Relaxed structures: amorphous Sb42Ge5Te53

A learned potential made each cell by melting and quenching, and DFT then relaxed it at 0 K.

A cell of the glass, with its volume free (5 Ge, 42 Sb and 53 Te atoms), relaxed in r2SCAN+rVV10:
100
Lattice="15.2661 0 0 0 15.2661 0 0 0 15.2661" pbc="T T T"
Te 6.441 3.988 0.021
Sb 1 0.482 0.06
Te 9.315 9.774 0.179
Te 13.22 14.311 0.159
Te 0.551 5.177 0.37
Te 3.602 6.973 0.741
Sb 5.89 14.697 0.705
Te 9.457 0.231 1.003
Sb 12.108 9.403 0.99
Ge 15.071 2.697 1.069
Sb 8.944 4.085 1.43
Sb 5.968 8.374 1.445
Ge 4.785 10.759 1.498
Te 12.499 2.675 1.736
Sb 3.803 2.98 1.753
Te 6.832 12.345 1.922
Te 15.09 8.673 2.151
Te 1.187 12.636 2.29
Sb 8.877 6.836 2.517
Te 11.715 7.089 2.623
Sb 12.199 14.501 2.837
Te 4.304 0.439 2.955
Sb 0.375 5.637 3.21
Te 12.088 11.552 3.239
Te 1.224 2.8 3.352
Sb 2.986 6.961 3.514
Sb 3.15 10.9 3.643
Te 8.009 2.171 3.864
Te 5.246 5.162 3.871
Sb 14.862 10.923 3.853
Te 5.763 9.04 4.238
Te 14.509 15.012 4.408
Te 9.408 9.738 4.601
Te 12 3.753 5.02
Sb 4.859 12.876 5.053
Te 9.034 6.319 5.327
Sb 5.575 2.189 5.502
Te 10.502 14.964 5.777
Sb 9.315 3.498 5.99
Sb 6.12 6.708 6.116
Sb 12.878 1.225 6.236
Te 14.831 6.681 6.281
Te 2.544 13.745 6.375
Te 3.064 6.305 6.767
Sb 8.675 11.211 6.761
Te 13.073 11.55 6.887
Te 2.641 2.23 6.964
Te 5.763 11.008 7.026
Sb 12.412 7.953 7.111
Te 1.637 10.112 7.127
Te 6.551 15.228 7.07
Te 6.529 3.98 7.646
Sb 11.368 5.292 7.928
Sb 11.188 13.36 8.052
Sb 4.01 15.216 8.341
Sb 1.078 7.701 8.496
Sb 3.719 4.248 8.57
Te 9.245 9.16 8.643
Te 13.613 3.74 8.813
Te 13.421 14.823 9.026
Te 9.934 1.801 9.069
Te 5.173 8.221 9.446
Te 1.398 11.599 9.438
Sb 13.857 11.45 9.605
Te 13.521 8.519 9.663
Te 4.916 12.886 10.284
Ge 12.292 1.641 10.427
Sb 8.775 3.907 10.569
Te 10.664 6.062 10.6
Te 1.402 4.536 10.714
Sb 7.667 14.318 10.808
Sb 8.587 10.835 10.852
Te 2.002 0.567 10.989
Sb 13.883 5.381 11.149
Sb 5.351 6.029 11.221
Sb 5.973 1.38 11.392
Te 1.93 8.722 11.637
Sb 5.92 9.911 11.628
Ge 4.166 14.722 12.077
Te 10.336 15.092 12.088
Sb 2.745 6.194 12.576
Te 12.003 11.343 12.566
Te 0.559 12.677 12.562
Sb 15.06 0.14 12.726
Sb 10.126 9.209 12.753
Sb 9.907 2.876 13.027
Te 13.53 3.39 13.127
Te 6.641 7.573 13.207
Te 7.33 12.941 13.326
Te 13.214 7.778 13.624
Sb 7.427 1.64 13.938
Sb 0.565 8.812 14.226
Te 9.872 5.533 14.32
Te 3.101 2.212 14.387
Te 3.745 11.038 14.397
Sb 14.235 11.303 14.445
Sb 9.981 13.339 14.392
Sb 3.461 13.822 14.571
Ge 11.614 1.253 14.861
Sb 12.778 5.329 15.171

A cell of the glass, with its volume free (5 Ge, 42 Sb and 53 Te atoms), relaxed in r2SCAN+rVV10:
100
Lattice="15.1451 0 0 0 15.1451 0 0 0 15.1451" pbc="T T T"
Te 10.843 0.663 0.306
Sb 11.106 5.151 0.426
Sb 6.925 0.311 0.511
Te 4.215 14.405 0.465
Te 8.064 12.815 0.59
Ge 2.244 9.129 0.72
Te 5.41 3.355 1.032
Te 10.008 9.666 1.031
Te 0.927 12.812 1.045
Te 8.403 5.523 1.196
Ge 6.103 9.965 1.427
Sb 2.703 6.683 1.729
Te 1.62 3.168 1.835
Te 14.517 6.716 1.956
Te 5.485 7.361 2.015
Sb 9.175 2.032 2.199
Sb 13.773 9.529 2.183
Sb 3.732 1.425 2.477
Sb 1.271 10.521 2.818
Sb 10.164 7.575 2.917
Sb 14.529 1.678 3.012
Te 11.492 3.597 2.962
Te 13.009 12.698 2.983
Te 4.645 11.179 3.47
Sb 10.193 12.492 3.581
Te 1.358 14.894 3.812
Te 6.604 14.516 3.976
Te 2.124 7.715 4.326
Sb 9.403 0.076 4.392
Te 8.006 8.558 4.471
Ge 4.647 8.654 4.594
Sb 12.232 8.977 4.648
Te 7.533 3.624 4.682
Sb 7.095 11.856 4.863
Te 0.547 3.689 5.004
Te 12.419 1.001 5.338
Sb 10.07 5.062 5.262
Sb 4.299 2.575 5.436
Te 13.001 6.44 5.497
Te 14.299 12.544 5.47
Sb 6.237 6.006 5.594
Sb 1.8 1.286 6.217
Te 10.277 12.298 6.398
Ge 9.463 8.503 6.82
Te 3.802 13.981 6.878
Sb 5.895 0.785 7.053
Sb 12.787 10.655 7.07
Sb 11.452 3.299 7.248
Te 3.984 9.661 7.15
Te 4.235 4.668 7.36
Sb 1.807 11.449 7.493
Te 8.322 6.106 7.574
Te 0.218 9.038 7.649
Sb 5.891 11.797 7.604
Sb 13.763 0.115 7.668
Te 9.315 1.471 7.784
Te 15.142 4.093 7.855
Te 7.554 9.514 8.529
Sb 13.381 6.435 8.691
Sb 11.381 14.17 8.97
Sb 5.26 2.496 9.418
Te 2.132 0.006 9.456
Te 10.956 5.126 9.453
Sb 13.414 2.298 9.638
Te 13.809 12.523 9.611
Te 11.582 8.789 9.665
Te 3.335 6.795 9.847
Te 8.046 2.788 9.914
Sb 9.385 11.276 9.884
Te 7.63 13.626 9.867
Sb 1.969 11.57 10.45
Sb 0.676 8.908 10.59
Ge 1.871 4.558 10.69
Te 4.628 10.602 10.728
Sb 4.533 0.093 11.218
Te 11.509 0.563 11.336
Te 0.511 1.349 11.338
Te 14.528 5.547 11.261
Sb 13.283 10.239 11.318
Sb 5.977 12.773 12.01
Te 6.484 6.142 12.239
Te 8.648 10.641 12.532
Sb 3.92 7.254 12.562
Sb 13.949 14.068 12.707
Te 10.166 6.742 12.9
Te 7.229 0.901 12.968
Sb 4.819 3.098 13.45
Te 1.34 12.603 13.363
Sb 2.943 0.827 13.539
Te 2.453 4.909 13.479
Sb 9.742 13.258 13.5
Sb 10.987 2.884 13.757
Te 13.878 3.05 13.889
Te 0.487 9.099 13.873
Sb 11.716 8.913 13.977
Sb 7.841 7.522 14.328
Sb 13.893 6.886 14.369
Te 12.217 12.356 14.547
Te 4.25 10.288 14.687
Te 14.57 0.622 15.042

A cell of the glass, with its volume free (5 Ge, 42 Sb and 53 Te atoms), relaxed in r2SCAN+rVV10:
100
Lattice="15.1343 0 0 0 15.1343 0 0 0 15.1343" pbc="T T T"
Te 14.138 10.849 0.271
Sb 14.904 7.026 0.353
Te 9.406 10.058 0.454
Te 1.526 4.697 0.552
Sb 3.649 14.003 0.968
Sb 4.284 5.99 1.123
Sb 14.09 2.447 1.282
Te 12.173 4.718 1.311
Sb 9.307 6.302 1.569
Te 1.553 0.603 1.828
Te 8.311 3.654 1.786
Sb 9.148 13.689 1.873
Te 6.723 7.697 2.051
Te 12.588 0.313 2.344
Sb 4.328 9.997 2.737
Ge 14.817 13.84 2.675
Te 2.667 7.679 2.808
Sb 5.771 0.856 2.943
Te 13.874 8.614 3.006
Te 1.901 11.554 2.966
Te 7.258 11.885 3.056
Te 4.355 3.198 3.838
Te 11.376 12.32 3.803
Sb 8.539 0.561 3.869
Sb 13.764 6.042 4.049
Sb 10.06 3.423 4.104
Sb 1.227 4.981 4.115
Sb 9.491 10.158 4.082
Sb 6.759 5.056 4.359
Te 9.595 6.285 4.525
Te 14.884 2.606 4.701
Sb 2.157 1.014 5.017
Sb 13.807 10.839 5.349
Te 4.905 14.602 5.276
Te 5.028 10.227 5.485
Te 0.161 14.018 5.475
Sb 2.497 12.167 5.671
Sb 7.695 13.62 5.715
Te 11.922 8.725 5.757
Te 8.044 3.217 6.109
Te 11.776 0.769 6.231
Ge 10.672 13.475 6.204
Sb 3.283 8.061 6.366
Te 5.6 6.219 6.748
Ge 13.989 6.648 6.746
Te 8.462 10.299 6.768
Te 0.907 10.122 7.134
Ge 3.866 3.856 7.248
Te 1.435 5.553 7.177
Te 12.364 4.538 7.272
Te 12.518 12.166 7.691
Te 2.338 1.398 7.963
Sb 14.769 2.816 8.005
Te 8.202 0.081 8.15
Sb 10.807 9.605 8.263
Te 4.705 12.851 8.299
Te 9.626 6.881 8.597
Sb 13.105 0.455 8.717
Sb 5.916 1.966 8.685
Sb 6.736 7.78 9.197
Sb 13.762 7.884 9.234
Te 3.811 8.449 9.194
Sb 7.758 12.626 9.378
Sb 11.906 5.691 9.847
Te 4.009 4.153 9.993
Sb 0.924 6.313 10.015
Te 0.993 13.516 10.011
Te 7.923 3.448 10.12
Sb 2.95 11.265 10.106
Sb 4.225 15.043 10.089
Te 11.556 2.134 10.404
Te 10.486 13.186 10.565
Te 14.814 3.851 10.68
Sb 6.269 5.512 11.097
Sb 9.422 0.56 11.391
Te 7.277 9.754 11.399
Sb 14.359 11.905 11.479
Te 6.406 13.714 11.673
Te 0.826 9.546 11.886
Te 11.424 9.766 12.038
Ge 5.158 11.312 12.099
Te 1.902 1.36 12.799
Te 13.717 6.412 12.937
Sb 2.705 4.048 13.055
Sb 9.641 11.723 13.081
Te 9.082 6.364 13.497
Sb 11.885 4.297 13.619
Te 13.54 1.957 13.694
Sb 4.4 0.508 13.767
Te 4.165 7.36 13.78
Te 2.478 12.725 13.838
Sb 14.828 13.244 14.022
Sb 10.263 0.787 14.186
Te 5.188 3.233 14.166
Sb 11.178 8.16 14.333
Sb 6.927 8.657 14.358
Te 11.518 13.394 14.468
Sb 1.395 9.409 14.721
Te 5.703 11.309 14.74
Te 7.626 0.051 15.094

A cell of the glass, with its volume free (5 Ge, 42 Sb and 53 Te atoms), relaxed in r2SCAN+rVV10:
100
Lattice="15.2245 0 0 0 15.2245 0 0 0 15.2245" pbc="T T T"
Sb 0.403 2.932 0.239
Ge 14.14 6.636 0.161
Te 2.848 1.539 0.283
Te 11.887 3.096 0.272
Sb 2.645 9.965 0.445
Te 5.42 11.095 1.042
Te 9.612 9.687 1.092
Te 7.508 0.307 1.313
Sb 9.214 3.408 1.46
Sb 8.708 12.28 1.641
Sb 4.096 13.568 1.71
Te 14.23 0.62 1.902
Te 1.462 12.522 2.004
Te 9.62 6.14 2.086
Sb 11.055 14.023 2.243
Te 0.586 5.081 2.695
Te 6.355 7.733 2.697
Sb 3.571 6.507 2.812
Te 6.242 3.851 2.867
Te 13.172 12.216 2.912
Te 13.037 7.975 2.951
Sb 5.573 1.166 3.235
Sb 13.05 3.528 3.369
Te 2.399 9.014 3.365
Ge 11.699 5.84 3.602
Sb 10.949 9.769 3.606
Ge 5.174 10.175 3.655
Te 10.338 2.425 3.92
Sb 15.054 14.313 4.091
Te 7.869 11.307 4.286
Te 4.02 12.947 4.48
Te 1.975 1.571 4.574
Sb 14.852 9.809 5.032
Te 7.369 0.52 5.31
Sb 8.513 4.703 5.278
Sb 1.1 4.232 5.399
Sb 11.142 12.7 5.504
Te 3.888 5.722 5.56
Te 7.062 7.218 5.994
Sb 9.534 8.528 6.008
Te 13.558 3.442 6.114
Sb 6.503 13.11 6.108
Te 10.969 6.039 6.194
Te 13.033 14.677 6.406
Te 15.026 7.374 6.492
Te 12.462 10.364 6.584
Sb 1.306 11.775 6.575
Sb 3.671 1.585 6.874
Sb 2.571 7.902 7.083
Te 5.229 10.087 7.302
Te 9.342 13.293 7.687
Sb 8.205 3.028 7.754
Sb 3.438 14.157 7.986
Sb 14.376 12.667 8.2
Te 15.141 1.12 8.369
Te 5.767 4.24 8.409
Te 1.885 3.044 8.582
Sb 8.666 10.454 8.804
Sb 11.847 2.527 9.043
Te 1.333 10.278 8.981
Te 2.594 6.376 9.456
Sb 4.19 11.354 9.536
Te 9.819 4.469 9.562
Te 5.265 0.327 9.688
Sb 5.414 7.2 9.746
Te 11.947 8.541 9.679
Te 13.68 4.583 9.795
Sb 1.103 14.25 9.785
Sb 11.142 11.23 10.163
Te 7.1 12.188 10.447
Te 8.3 8.153 10.85
Sb 6.429 4.82 11.196
Sb 9.086 15.185 11.252
Te 11.789 0.808 11.392
Te 4.289 9.251 11.53
Sb 13.764 7.63 11.563
Sb 3.483 0.874 11.79
Te 13.929 12.176 11.933
Te 4.002 3.705 12.246
Ge 13.87 3.869 12.303
Sb 0.337 9.883 12.31
Sb 7.011 10.064 12.436
Te 10.17 10.878 12.807
Te 14.96 1.583 12.856
Te 8.447 2.194 12.925
Sb 11.338 4.408 13.131
Te 0.491 5.378 13.447
Te 2.425 12.074 13.417
Te 5.213 14.638 13.529
Sb 9.307 13.461 13.603
Te 11.966 7.194 13.758
Te 7.386 5.449 14.263
Ge 6.456 1.486 14.447
Te 3.493 7.318 14.703
Sb 13.241 12.191 14.694
Sb 11.731 14.651 14.665
Sb 0.495 13.737 14.804
Sb 6.241 7.91 15.035
Te 14.986 9.255 15.058
Sb 4.942 3.664 15.157

A cell of the glass, with its volume free (5 Ge, 42 Sb and 53 Te atoms), relaxed in r2SCAN+rVV10:
100
Lattice="15.0986 0 0 0 15.0986 0 0 0 15.0986" pbc="T T T"
Te 10.246 12.054 0.104
Sb 3.384 4.04 0.194
Ge 5.989 11.913 0.425
Sb 8.442 0.539 0.513
Sb 12.049 2.985 0.816
Ge 12.246 13.648 0.969
Ge 6.857 6.018 1.085
Te 13.584 9.414 1.191
Sb 10.968 7.921 1.285
Sb 2.44 13.167 1.314
Sb 2.24 6.432 1.468
Te 14.257 5.271 1.637
Sb 7.23 9.798 1.722
Sb 14.783 0.253 2.049
Te 9.082 2.953 1.979
Te 5.52 3.761 1.974
Te 4.732 7.618 2.054
Te 5.136 13.626 2.244
Sb 1.732 2.3 2.41
Sb 9.899 10.684 2.522
Te 8.794 6.236 2.827
Te 1.499 10.86 2.874
Sb 13.137 7.411 3.11
Te 12.729 1.804 3.329
Sb 13.953 11.925 3.348
Te 9.855 14.457 3.531
Te 3.698 1.138 4.029
Sb 7.965 12.419 4.045
Sb 0.074 3.968 4.122
Sb 3.775 8.388 4.978
Te 4.838 11.04 5.001
Te 14.732 14.249 4.971
Te 2.616 5.144 5.089
Te 6.687 8.033 5.178
Sb 2.279 12.896 5.213
Te 11.089 4.812 5.312
Te 9.901 8.606 5.411
Sb 9.176 1.249 5.596
Te 0.769 8.797 5.605
Sb 12.5 11.601 5.934
Sb 6.782 5.366 6.119
Sb 6.756 14.937 6.395
Sb 8.899 11.108 6.517
Sb 2.932 1.526 6.758
Sb 13.558 5.444 6.789
Te 12.173 8.998 6.964
Te 14.355 2.738 7.102
Ge 6.382 9.993 7.115
Te 5.594 2.255 7.307
Sb 1.551 10.962 7.294
Te 11.042 15.094 7.326
Sb 9.422 5.838 7.357
Sb 1.577 6.46 7.426
Te 3.345 13.999 7.676
Te 3.869 8.363 7.921
Te 14.204 12.094 8.134
Sb 11.642 2.712 8.386
Sb 8.436 13.667 8.49
Te 8.741 3.276 8.683
Sb 5.727 6.168 8.797
Te 7.95 8.404 9.189
Te 3.31 4.574 9.269
Te 12.323 5.671 9.304
Te 6.038 12.212 9.444
Te 10.45 11.524 9.898
Te 1.395 1.178 10.075
Sb 14.88 3.578 10.207
Te 0.397 8.216 10.231
Sb 12.866 9.731 10.335
Te 5.337 0.664 10.513
Te 13.113 14.684 10.539
Sb 7.136 4.36 10.803
Te 8.819 0.087 10.906
Te 1.396 12.404 10.915
Sb 12.417 2.28 11.137
Sb 7.32 10.387 11.23
Te 8.938 6.484 11.333
Te 4.594 9.52 11.468
Sb 2.364 6.475 11.682
Sb 3.357 2.287 11.775
Sb 10.867 13.457 11.879
Sb 4.585 13.528 12.092
Sb 15.056 10.349 12.195
Te 11.16 8.911 12.542
Sb 0.296 14.568 12.594
Te 0.735 4.434 12.813
Te 4.944 5.533 13.206
Te 10.475 4.72 13.315
Te 7.377 2.228 13.475
Te 7.148 13.086 13.452
Te 3.106 0.277 13.911
Sb 12.345 6.854 14.031
Sb 4.703 8.303 14.054
Te 1.685 7.96 14.236
Te 14.238 12.611 14.411
Te 11.113 0.609 14.52
Te 7.774 8.325 14.473
Te 3.581 11.362 14.506
Te 14.491 1.887 14.611
Ge 8.278 4.275 14.883

A cell of the glass, with its volume free (5 Ge, 42 Sb and 53 Te atoms), relaxed in r2SCAN+rVV10:
100
Lattice="15.1576 0 0 0 15.1576 0 0 0 15.1576" pbc="T T T"
Sb 12.094 0.132 0.183
Te 4.094 7.419 0.362
Ge 14.831 11.879 0.383
Te 9.183 1.462 0.485
Te 3.477 13.754 0.48
Te 2.752 2.363 0.594
Sb 5.59 1.765 0.717
Te 8.345 7.379 0.728
Te 11.157 12.64 0.733
Sb 10.654 3.848 0.948
Sb 2.314 11.217 0.899
Te 7.438 13.354 1.074
Sb 14.901 4.471 1.542
Sb 14.28 8.565 1.596
Te 6.15 4.126 2.129
Sb 1.565 0.025 2.26
Sb 7.703 9.748 2.264
Te 12.828 6.248 2.417
Sb 4.856 9.122 2.496
Sb 13.384 12.45 2.627
Sb 5.449 14.8 2.803
Sb 9.328 14.327 2.91
Te 12.176 0.962 3.06
Sb 2.596 5.789 3.334
Te 1.504 8.425 3.369
Te 14.629 2.233 3.452
Te 1.261 12.398 3.62
Te 12.562 9.982 3.743
Sb 5.292 6.72 4.09
Te 9.248 4.753 4.345
Te 3.192 0.944 4.503
Te 8.51 8.26 4.534
Te 7.568 0.715 4.582
Te 9.715 12.197 4.852
Te 5.761 11.525 4.985
Sb 11.446 6.511 5.419
Sb 10.426 2.503 5.526
Te 1.29 4.855 5.599
Sb 15.055 9.916 5.602
Sb 2.984 13.503 5.936
Sb 12.242 13.745 6.014
Te 12.769 4.104 6.053
Ge 6.947 9.53 6.245
Te 5.403 3.235 6.277
Te 4.825 7.943 6.616
Sb 7.599 13.1 6.563
Te 14.141 0.685 6.963
Sb 7.202 5.327 7.126
Te 13.906 7.774 7.158
Te 2.413 10.554 7.261
Te 13.673 11.749 7.546
Sb 3.318 5.327 7.652
Ge 11.806 9.492 7.695
Te 10.042 7.151 7.896
Sb 8.723 10.688 7.894
Sb 9.266 3.488 8.076
Te 10.543 14.009 8.315
Sb 1.721 14.665 8.332
Te 4.634 14.18 8.432
Sb 12.215 1.385 8.922
Sb 5.217 2.247 9.058
Te 2.04 3.17 9.133
Te 13.492 4.35 9.091
Sb 1.028 11.978 9.244
Te 8.042 1.354 9.378
Te 2.003 7.332 9.531
Te 5.854 5.106 9.665
Te 4.963 9.985 9.813
Sb 10.825 5.202 9.872
Te 11.606 9.554 10.434
Sb 7.574 10.606 10.518
Sb 7.469 13.471 10.662
Sb 11.974 12.751 10.81
Ge 1.801 5.161 10.874
Sb 3.364 12.448 11.178
Te 13.199 0.353 11.296
Sb 14.283 9.231 11.453
Te 14.578 4.497 11.778
Te 7.393 7.309 11.827
Te 1.491 14.462 11.855
Te 5.087 1.117 12.134
Te 11.043 2.824 12.225
Sb 4.641 8.541 12.354
Te 9.699 13.063 12.46
Sb 8.698 1.319 12.726
Sb 2.487 1.988 12.819
Te 3.508 4.846 12.778
Sb 5.596 13.467 12.875
Te 7.343 3.754 13.045
Sb 13.199 7.085 13.107
Te 2.311 10.507 13.058
Sb 13.224 11.179 13.41
Sb 9.794 5.076 13.589
Sb 8.51 9.16 13.57
Te 5.993 10.488 13.975
Te 0.436 6.929 14.589
Te 13.179 3.198 14.844
Te 11.851 9.147 14.8
Te 14.848 14.48 14.937
Ge 6.222 5.759 15.085
